Relaxed point defects in SrAu2SnSe4 (I222)

Each is one defect in a periodic cell, named by the atoms that it adds and removes. Nearby atoms may have rearranged, and its site needn't be the most stable one. Unless it was free, the lattice is the bulk crystal's, which may come from another functional.

One Au vacancy (Au11Se24Sn6Sr6, charge -1), relaxed in r2SCAN:
47
Lattice="0 7.9121 8.5376 10.2238 3.956 4.2688 -3.4079 11.8681 -4.2688" pbc="T T T"
Se 1.485 13.204 -1.791
Se -1.648 10.403 -1.54
Sr 0.101 7.911 -0.564
Sn 0.015 11.849 -0.181
Au 3.345 13.247 -0.213
Sn 0.015 3.996 -0.031
Au 3.427 10.207 -0.013
Sr 6.798 15.828 0.293
Se 1.327 10.17 1.237
Se 1.551 2.5 1.343
Se -1.238 13.537 1.271
Se 5.17 13.332 1.408
Se 1.981 6.565 2.623
Se 4.927 17.316 2.812
Se 4.751 9.568 2.945
Se -2.039 17.442 2.902
Se 2.046 14.163 2.985
Sr 3.386 3.902 3.63
Au 0.046 6.403 4.089
Au 0.002 17.344 4.239
Au 6.941 17.41 4.201
Au 6.748 6.403 4.278
Sn 3.343 7.902 4.307
Au 6.741 9.477 4.347
Sn 3.486 15.785 4.32
Au 0.041 9.487 4.433
Au 0.085 14.317 4.437
Au 6.793 14.366 4.39
Sr 3.464 11.903 4.842
Se 8.814 9.573 5.618
Se 2.012 17.442 5.62
Se 4.753 6.221 5.659
Se 1.961 9.314 5.921
Se -1.9 14.413 5.853
Se 4.93 14.448 5.957
Se 5.246 10.571 7.095
Se 1.645 13.276 7.104
Se 5.519 18.034 7.266
Se 8.256 13.733 7.358
Sr 6.615 7.946 8.068
Sn 6.898 11.894 8.532
Sn 6.791 19.796 8.592
Au 3.413 11.858 8.698
Sr 6.674 15.826 9.251
Se 8.297 10.113 9.763
Se 5.251 13.167 10.02
Se 8.731 14.285 11.41

One interstitial Au atom (Au13Se24Sn6Sr6, charge +3), relaxed in r2SCAN:
49
Lattice="0 7.9121 8.5376 10.2238 3.956 4.2688 -3.4079 11.8681 -4.2688" pbc="T T T"
Sr -3.279 11.774 -3.947
Se -1.337 10.297 -1.426
Se 1.471 13.608 -1.325
Au 3.355 10.492 -0.036
Sn 0.043 11.929 -0.004
Sn 0.103 3.885 0.06
Au 3.431 13.425 0.128
Sr 0.19 7.923 0.277
Sr -0.109 15.917 0.349
Se -1.607 13.363 1.349
Se 1.649 2.467 1.538
Se 1.522 10.482 1.556
Se 5.391 13.213 1.573
Au 5.608 7.401 2.235
Se 4.742 17.313 2.637
Se 1.774 14.416 2.696
Se -2.026 17.305 2.834
Se 2.122 6.483 2.874
Se 8.778 6.257 3.061
Se 4.9 9.612 3.087
Au 6.778 17.277 4.003
Au 6.789 14.336 4.11
Au -0.135 14.231 4.224
Sn 3.302 15.836 4.19
Au 0.128 6.384 4.269
Au 0.029 9.427 4.299
Sr 2.814 11.952 4.335
Au -0.068 17.192 4.269
Sr 3.326 19.795 4.387
Sn 3.339 8.022 4.517
Au 6.907 9.434 4.499
Au 6.881 6.516 4.616
Se 4.791 14.213 5.529
Se 1.883 17.251 5.748
Se 8.923 9.347 5.865
Se 4.84 6.547 6.015
Se 1.811 9.446 5.955
Se 8.458 13.33 6.912
Se 5.154 18.429 6.862
Se 5.446 10.41 7.004
Se 1.394 13.414 7.036
Sr 6.683 15.803 7.631
Au 3.479 13.291 8.303
Sn 7.081 11.802 8.401
Sn 6.735 19.653 8.493
Au 3.588 10.42 8.585
Se 8.029 17.818 9.749
Se 5.337 13.081 9.875
Se 8.376 10.302 9.977

One interstitial Au atom (Au13Se24Sn6Sr6, charge +1), relaxed in r2SCAN:
49
Lattice="0 7.9121 8.5376 10.2238 3.956 4.2688 -3.4079 11.8681 -4.2688" pbc="T T T"
Sr -3.235 11.766 -3.99
Se -1.35 10.311 -1.391
Se 1.524 13.561 -1.316
Sn 0.045 3.828 0.05
Au 3.397 10.398 -0.004
Sn 0.098 11.893 0.015
Au 3.511 13.42 0.096
Sr 0.208 7.879 0.247
Sr -0.063 15.929 0.303
Se -1.489 13.348 1.407
Se 1.602 2.43 1.549
Se 5.472 13.227 1.526
Se 1.546 10.407 1.57
Au 5.524 7.609 2.06
Se 1.851 14.472 2.69
Se -1.981 17.285 2.8
Se 2.09 6.529 2.897
Se 4.782 17.463 2.854
Se 4.952 9.746 3.15
Au -0.096 14.197 4.146
Au 6.813 14.286 4.191
Sn 3.357 15.859 4.244
Au 6.796 17.304 4.206
Au 0.105 6.42 4.314
Au 0.019 9.44 4.322
Sr 2.731 11.958 4.325
Au -0.085 17.197 4.323
Au 6.812 6.419 4.458
Sn 3.418 8.043 4.49
Au 7.004 9.52 4.46
Sr 3.188 19.813 4.469
Se 4.767 14.109 5.519
Se 1.846 17.195 5.821
Se 4.861 6.504 5.934
Se 1.838 9.427 5.939
Se 8.973 9.357 5.854
Se 5.141 18.437 6.84
Se 8.444 13.313 6.94
Se 5.399 10.39 7.048
Se 1.302 13.359 7.004
Sr 6.635 15.791 7.529
Au 3.349 13.347 8.31
Sn 6.987 11.834 8.424
Sn 6.766 19.636 8.445
Au 3.551 10.365 8.62
Se 8.053 17.771 9.654
Se 5.26 13.236 9.823
Se 8.323 10.327 9.977
Se 8.776 14.081 11.566

One interstitial Au atom (Au13Se24Sn6Sr6, charge +2, atomic moments summing to 0.8 μB), relaxed in r2SCAN:
49
Lattice="0 7.9121 8.5376 10.2238 3.956 4.2688 -3.4079 11.8681 -4.2688" pbc="T T T"
Sr -3.261 11.766 -3.938
Se -1.323 10.313 -1.396
Se 1.483 13.629 -1.279
Au 3.353 10.456 -0.03
Sn 0.066 11.937 0.027
Sn 0.096 3.864 0.062
Au 3.474 13.438 0.123
Sr 0.19 7.916 0.308
Sr -0.119 15.927 0.363
Se -1.593 13.359 1.387
Se 1.635 2.449 1.55
Se 1.53 10.461 1.577
Se 5.437 13.203 1.551
Au 5.576 7.505 2.159
Se 1.795 14.417 2.689
Se 4.776 17.301 2.665
Se -2.013 17.297 2.829
Se 2.096 6.507 2.887
Se 4.929 9.693 3.11
Au 6.769 17.267 4.076
Au -0.128 14.186 4.182
Au 6.814 14.299 4.154
Sn 3.316 15.828 4.194
Au 0.113 6.403 4.305
Au 0.027 9.432 4.326
Sr 2.758 11.951 4.349
Au -0.072 17.201 4.287
Sr 3.368 19.783 4.294
Au 6.872 6.486 4.525
Sn 3.382 8.042 4.485
Au 6.956 9.473 4.476
Se 4.778 14.153 5.508
Se 1.895 17.265 5.736
Se 4.861 6.533 5.945
Se 8.935 9.334 5.873
Se 1.833 9.425 5.957
Se 5.128 18.439 6.839
Se 8.447 13.331 6.948
Se 5.424 10.409 7.028
Se 1.353 13.421 7.047
Sr 6.623 15.793 7.576
Au 3.417 13.334 8.336
Sn 7.028 11.817 8.426
Sn 6.745 19.63 8.463
Au 3.58 10.39 8.611
Se 8.029 17.774 9.696
Se 5.3 13.153 9.875
Se 8.34 10.304 9.983
Se 8.803 14.143 11.57

One interstitial Sn atom (Au12Se24Sn7Sr6, charge +4), relaxed in r2SCAN:
49
Lattice="0 7.9121 8.5376 10.2238 3.956 4.2688 -3.4079 11.8681 -4.2688" pbc="T T T"
Se -1.459 10.199 -1.355
Se 1.412 13.432 -1.446
Au 3.439 13.334 -0.099
Sn 0.084 3.91 -0.016
Sn 0.037 11.811 -0.019
Sr 0.249 7.881 0.068
Au 3.527 10.372 0.104
Sr -0.088 15.904 0.177
Se 5.422 13.448 1.316
Se 1.445 2.294 1.399
Se 1.523 10.331 1.492
Se -1.574 13.18 1.451
Se 1.753 14.434 2.5
Se 2.121 6.55 2.769
Se 4.824 17.24 2.755
Se -1.802 17.311 2.76
Se 4.721 9.951 3.069
Au 6.999 9.348 4.111
Au -0.084 14.329 4.121
Sn 3.225 15.772 4.095
Au 0.156 6.421 4.212
Au 6.771 6.61 4.225
Sr 2.17 11.924 4.236
Au 6.741 14.23 4.342
Au 6.717 16.987 4.255
Au 0.07 17.318 4.32
Sn 3.404 8.033 4.418
Au 0.016 9.377 4.362
Sr 3.516 19.66 4.558
Sn 6.056 11.69 4.846
Se 4.551 13.987 5.611
Se 8.87 9.4 5.723
Se -1.93 14.314 5.727
Se 4.943 6.559 5.821
Se 1.985 17.189 5.822
Se 1.863 9.36 5.965
Se 8.375 13.329 7.045
Se 1.49 13.405 7.064
Se 5.381 18.244 7.052
Se 5.485 10.452 7.226
Au 3.523 13.435 8.439
Sr 7.091 15.854 8.415
Au 3.408 10.506 8.517
Sn 6.876 19.793 8.473
Sn 6.987 11.975 8.723
Se 8.457 10.31 9.998
Se 5.418 13.531 9.988
Se 8.67 14.519 11.246
Sr 10.159 11.847 12.494

One interstitial Sn atom (Au12Se24Sn7Sr6, charge +3, atomic moments summing to 0.8 μB), relaxed in r2SCAN:
49
Lattice="0 7.9121 8.5376 10.2238 3.956 4.2688 -3.4079 11.8681 -4.2688" pbc="T T T"
Se 1.426 13.475 -1.375
Se -1.375 10.175 -1.347
Sn 0.098 3.876 -0.097
Sn 0.013 11.839 0.015
Au 3.444 13.386 -0.007
Sr 0.491 7.864 0.133
Au 3.459 10.398 0.13
Sr -0.108 15.911 0.212
Se 1.439 2.252 1.344
Se -1.604 13.248 1.42
Se 5.463 13.453 1.358
Se 1.503 10.429 1.582
Se 1.771 14.493 2.565
Se -1.853 17.266 2.746
Se 2.113 6.532 2.761
Se 4.716 17.507 2.837
Se 4.798 9.893 3.127
Au -0.084 14.28 4.145
Sn 3.229 15.892 4.131
Au 0.156 6.396 4.217
Au 6.749 6.572 4.241
Au -0.03 9.348 4.198
Au 7.045 9.331 4.151
Sr 2.463 11.984 4.238
Au 6.737 14.374 4.166
Au 6.693 17.189 4.206
Sn 3.409 8.054 4.387
Au -0.023 17.29 4.353
Sr 3.374 19.716 4.847
Sn 6.365 11.761 4.964
Se 4.643 14.176 5.535
Se 8.983 9.402 5.674
Se 4.88 6.532 5.801
Se 1.775 9.396 5.841
Se 1.875 17.175 5.881
Se 8.257 13.205 6.964
Se 1.538 13.352 7.003
Se 5.291 18.256 7.059
Se 5.52 10.27 7.261
Sr -0.048 7.885 8.174
Sr 6.923 15.774 8.207
Au 3.522 13.336 8.434
Au 3.439 10.357 8.511
Sn 6.846 19.747 8.483
Sn 6.93 11.873 8.743
Se 8.208 18.093 9.901
Se 8.488 10.323 10.045
Se 5.409 13.484 9.978
Se 8.636 14.47 11.238

Se in place of one Au atom (Au11Se25Sn6Sr6, charge +1), relaxed in r2SCAN:
48
Lattice="0 7.9121 8.5376 10.2238 3.956 4.2688 -3.4079 11.8681 -4.2688" pbc="T T T"
Se -1.4 10.255 -1.361
Se 1.255 13.591 -1.342
Sn -0.076 3.978 -0.001
Au 3.439 10.41 0.004
Au 3.312 13.439 -0.04
Sn -0.021 11.879 0.057
Sr -0.244 7.965 0.478
Sr -0.111 15.817 0.571
Se 1.38 2.289 1.29
Se 5.288 13.423 1.4
Se 1.515 10.369 1.499
Se -1.636 13.235 1.537
Se 4.915 17.145 2.602
Se 5.005 9.284 2.699
Se 1.773 14.317 2.78
Se 2.041 6.264 2.883
Se -1.91 17.431 2.914
Sr 3.451 11.802 3.69
Au 6.855 6.407 4.144
Au 6.812 17.173 4.123
Sn 3.493 7.883 4.245
Au 0.115 9.372 4.218
Sn 3.417 15.726 4.176
Au 0.065 6.361 4.317
Au 6.812 14.152 4.287
Au 0.095 17.376 4.302
Au 6.754 9.422 4.405
Au -0.056 14.347 4.387
Se 2.111 9.525 5.62
Se 4.738 14.029 5.573
Se 5.003 6.423 5.747
Se 2.121 17.353 5.653
Se 8.675 9.271 5.913
Se 5.434 10.273 7.044
Se 8.31 13.358 7.121
Se 5.399 18.284 7.09
Se 1.314 13.696 7.331
Sr 7.032 7.771 8.336
Se 3.397 11.006 8.46
Sn 6.864 11.796 8.553
Sr 7.01 15.902 8.579
Sn 6.829 19.798 8.579
Au 3.385 13.505 8.651
Se 8.3 10.247 10.01
Se 5.459 13.439 9.955
Se 8.249 18.34 10.143
Se 8.746 14.486 11.14
Sr 9.882 11.88 12.558

Se in place of one Sn atom (Au12Se25Sn5Sr6, charge +2), relaxed in r2SCAN:
48
Lattice="0 7.9121 8.5376 10.2238 3.956 4.2688 -3.4079 11.8681 -4.2688" pbc="T T T"
Se -1.571 10.362 -1.438
Se 1.313 13.422 -1.447
Au 3.385 13.444 -0.155
Se -0.068 3.849 -0.019
Sr -0.241 7.84 -0.027
Sn -0.01 11.766 0.034
Au 3.4 10.371 0.063
Sr 0.185 15.787 0.451
Se 1.234 2.222 1.233
Se 5.398 13.583 1.23
Se 1.447 10.192 1.486
Se -1.431 13.293 1.527
Se -1.953 17.227 2.529
Se 1.97 14.316 2.843
Se 2.18 6.432 2.916
Se 4.804 17.553 3.04
Se 5.351 9.534 3.251
Au -0.001 6.468 4.134
Au 7.035 6.46 4.114
Au -0.083 17.294 4.111
Sr 3.436 11.854 4.189
Au 0.014 9.312 4.265
Au -0.016 14.296 4.269
Au 6.711 14.306 4.31
Sn 3.364 15.892 4.333
Sn 3.675 7.933 4.382
Au 6.82 17.337 4.382
Sr 3.017 19.774 4.493
Au 7.132 9.508 5.012
Se 1.976 9.349 5.735
Se 5.215 6.403 5.773
Se 4.753 14.269 5.774
Se 1.693 17.209 5.795
Se 9.234 9.264 6.244
Se 5.224 10.483 7.049
Se 8.343 13.333 6.97
Se 5.178 18.418 6.96
Se 1.381 13.205 7.247
Sr -0.071 7.875 7.913
Sr 6.752 15.9 7.981
Sn 6.771 19.799 8.425
Au 3.31 10.282 8.535
Sn 6.744 11.974 8.453
Au 3.317 13.348 8.7
Se 8.205 10.339 9.827
Se 5.435 13.601 9.899
Se 8.162 18.182 9.859
Se 8.885 14.526 11.068

Se in place of one Sn atom (Au12Se25Sn5Sr6, charge +1, atomic moments summing to 0.7 μB), relaxed in r2SCAN:
48
Lattice="0 7.9121 8.5376 10.2238 3.956 4.2688 -3.4079 11.8681 -4.2688" pbc="T T T"
Se -1.476 10.266 -1.388
Se 1.33 13.437 -1.424
Se -0.134 3.874 -0.105
Au 3.393 13.468 -0.114
Au 3.463 10.403 0.029
Sn 0.031 11.757 0.043
Sr -0.05 7.863 0.158
Sr 0.205 15.788 0.516
Se 1.184 2.279 1.217
Se 5.431 13.629 1.228
Se 1.556 10.282 1.522
Se -1.429 13.271 1.514
Se -1.891 17.263 2.6
Se 1.993 14.27 2.896
Se 2.181 6.323 2.955
Se 4.821 17.523 2.991
Se 5.125 9.597 3.156
Au 0.021 6.383 4.168
Au 6.929 6.474 4.171
Au 0.016 9.319 4.204
Au -0.032 17.292 4.188
Au -0.023 14.291 4.286
Au 6.769 14.289 4.306
Sn 3.404 15.881 4.331
Au 6.846 17.312 4.328
Sn 3.587 7.929 4.376
Sr 3.364 11.854 4.483
Sr 3.085 19.762 4.492
Au 7.048 9.489 4.728
Se 1.913 9.343 5.747
Se 5.132 6.465 5.841
Se 4.829 14.316 5.79
Se 1.78 17.201 5.827
Se 9.09 9.298 6.056
Se 8.344 13.316 6.929
Se 5.262 18.421 6.945
Se 5.229 10.405 7.092
Se 1.345 13.282 7.156
Sr -0.118 7.917 7.857
Sr 6.832 15.885 8.081
Sn 6.777 11.936 8.434
Sn 6.798 19.835 8.438
Au 3.327 13.354 8.54
Au 3.283 10.321 8.555
Se 8.219 10.323 9.837
Se 5.393 13.55 9.833
Se 8.15 18.202 9.884
Se 8.671 14.446 11.019

Au in place of one Sn atom (Au13Se24Sn5Sr6, charge -1), relaxed in r2SCAN:
48
Lattice="0 7.9121 8.5376 10.2238 3.956 4.2688 -3.4079 11.8681 -4.2688" pbc="T T T"
Se 1.557 13.121 -1.585
Se -1.394 10.139 -1.401
Au 3.438 13.342 -0.066
Au -0.009 3.959 0
Sr 0.041 7.558 -0.043
Sn 0.098 11.694 -0.03
Sr 0.054 0.358 0.091
Au 3.555 10.273 0.052
Se -1.31 13.36 1.322
Se 1.502 10.08 1.382
Se 5.352 13.631 1.405
Se 5.181 5.397 1.486
Se 1.48 2.745 1.7
Se 1.885 6.454 2.741
Se 4.957 17.233 2.676
Se 1.935 14.198 2.911
Se -1.956 17.59 2.894
Se 4.792 9.575 2.976
Sr 3.509 3.81 3.849
Au 6.781 6.459 4.049
Au -0.134 6.399 4.111
Au 6.983 17.226 4.073
Sn 3.485 15.769 4.205
Au 0.109 17.463 4.19
Sn 3.336 7.88 4.289
Au 6.755 9.359 4.439
Au 6.919 14.238 4.367
Au 0.03 14.413 4.436
Au -0.121 9.406 4.488
Sr 3.401 11.911 4.683
Se 4.848 6.198 5.553
Se 2.118 17.432 5.576
Se 4.963 14.414 5.797
Se 8.687 9.141 5.88
Se 1.902 9.308 5.862
Se -1.932 14.507 5.894
Se 1.479 13.133 6.86
Se 5.165 10.465 7.043
Se 5.557 18.294 7.195
Se 8.155 13.642 7.304
Sr 6.683 7.859 7.997
Au 3.326 13.348 8.404
Sn 6.737 11.891 8.528
Sn 6.87 19.973 8.619
Au 3.332 10.441 8.69
Sr 6.663 15.965 9.067
Se 8.118 10.151 9.801
Se 8.71 14.667 11.151

Sn in place of one Au atom (Au11Se24Sn7Sr6, charge +3), relaxed in r2SCAN:
48
Lattice="0 7.9121 8.5376 10.2238 3.956 4.2688 -3.4079 11.8681 -4.2688" pbc="T T T"
Se -1.574 10.514 -1.593
Se 1.325 13.526 -1.521
Sr -0.175 7.991 -0.397
Sn -0.054 11.901 -0.067
Au 3.323 13.358 -0.131
Au 3.399 10.318 0.014
Sn -0.203 3.944 0.051
Sr -0.047 15.887 0.44
Se 1.441 2.263 1.221
Se 1.354 10.216 1.325
Se 5.23 13.338 1.396
Se -1.514 13.286 1.507
Se 1.783 14.445 2.693
Se 2.173 6.472 2.844
Se 5.151 9.437 2.908
Se -1.937 17.407 2.889
Se 4.793 17.442 2.921
Sr 3.234 11.827 3.461
Sr 9.85 3.895 4.153
Au 6.753 14.215 4.172
Sn 3.416 15.708 4.25
Au 0.2 6.543 4.274
Sn 3.688 7.896 4.3
Au 0.017 9.53 4.256
Au -0.036 14.306 4.326
Au 6.796 17.292 4.269
Au 6.817 6.436 4.389
Au 0.014 17.289 4.367
Au 6.944 9.6 4.596
Sr 3.408 19.664 4.869
Se 4.73 13.892 5.494
Se 2.012 9.405 5.696
Se 9.014 9.602 5.89
Se 1.937 17.08 5.865
Se 4.955 6.467 5.96
Se 5.477 10.267 7.045
Se 1.548 13.083 7.002
Se 8.302 13.447 7.048
Se 5.392 18.205 7.146
Sn 3.035 10.829 7.776
Sn 6.917 11.896 8.533
Au 3.396 13.376 8.622
Sr 6.954 15.829 8.63
Sn 6.839 19.776 8.571
Se 8.431 10.399 9.968
Se 5.381 13.318 10.015
Se 8.282 18.267 10.111
Se 8.616 14.402 11.285

Sn in place of one Au atom (Au11Se24Sn7Sr6, charge +2, atomic moments summing to 0.7 μB), relaxed in r2SCAN:
48
Lattice="0 7.9121 8.5376 10.2238 3.956 4.2688 -3.4079 11.8681 -4.2688" pbc="T T T"
Se -1.593 10.471 -1.573
Se 1.301 13.512 -1.548
Sr -0.128 7.946 -0.347
Au 3.303 13.355 -0.16
Sn -0.094 11.913 -0.084
Au 3.392 10.344 0.006
Sn -0.14 3.987 0.052
Sr 6.437 15.817 0.057
Sr -0.093 15.894 0.309
Se 1.346 2.305 1.349
Se 1.334 10.262 1.311
Se 5.209 13.323 1.375
Se -1.553 13.32 1.46
Se 1.769 14.462 2.629
Se 2.066 6.482 2.761
Se 5.108 9.381 2.751
Se 4.736 17.428 2.882
Se -1.912 17.484 2.928
Sr 3.276 11.848 3.428
Sn 3.599 7.915 4.2
Au 6.718 14.227 4.18
Sn 3.371 15.707 4.227
Au 6.747 17.298 4.231
Au 6.803 6.425 4.315
Au 0.192 6.531 4.311
Au 0.016 9.527 4.284
Au -0.04 14.334 4.261
Au 6.9 9.526 4.425
Au 0.045 17.338 4.385
Sr 3.588 19.657 4.969
Se 2.146 9.651 5.516
Se 4.691 13.902 5.489
Se 4.886 6.458 5.824
Se 8.902 9.587 5.823
Se -1.9 14.361 5.826
Se 1.966 17.109 5.872
Se 1.46 13.24 7.044
Se 8.249 13.453 7.145
Se 5.726 10.012 7.217
Se 5.437 18.165 7.199
Sn 3.206 10.7 7.928
Sn 6.952 11.807 8.607
Au 3.404 13.316 8.553
Sn 6.874 19.802 8.564
Sr 6.924 15.788 8.86
Se 5.328 13.208 10.037
Se 8.515 10.441 10.118
Se 8.689 14.379 11.306
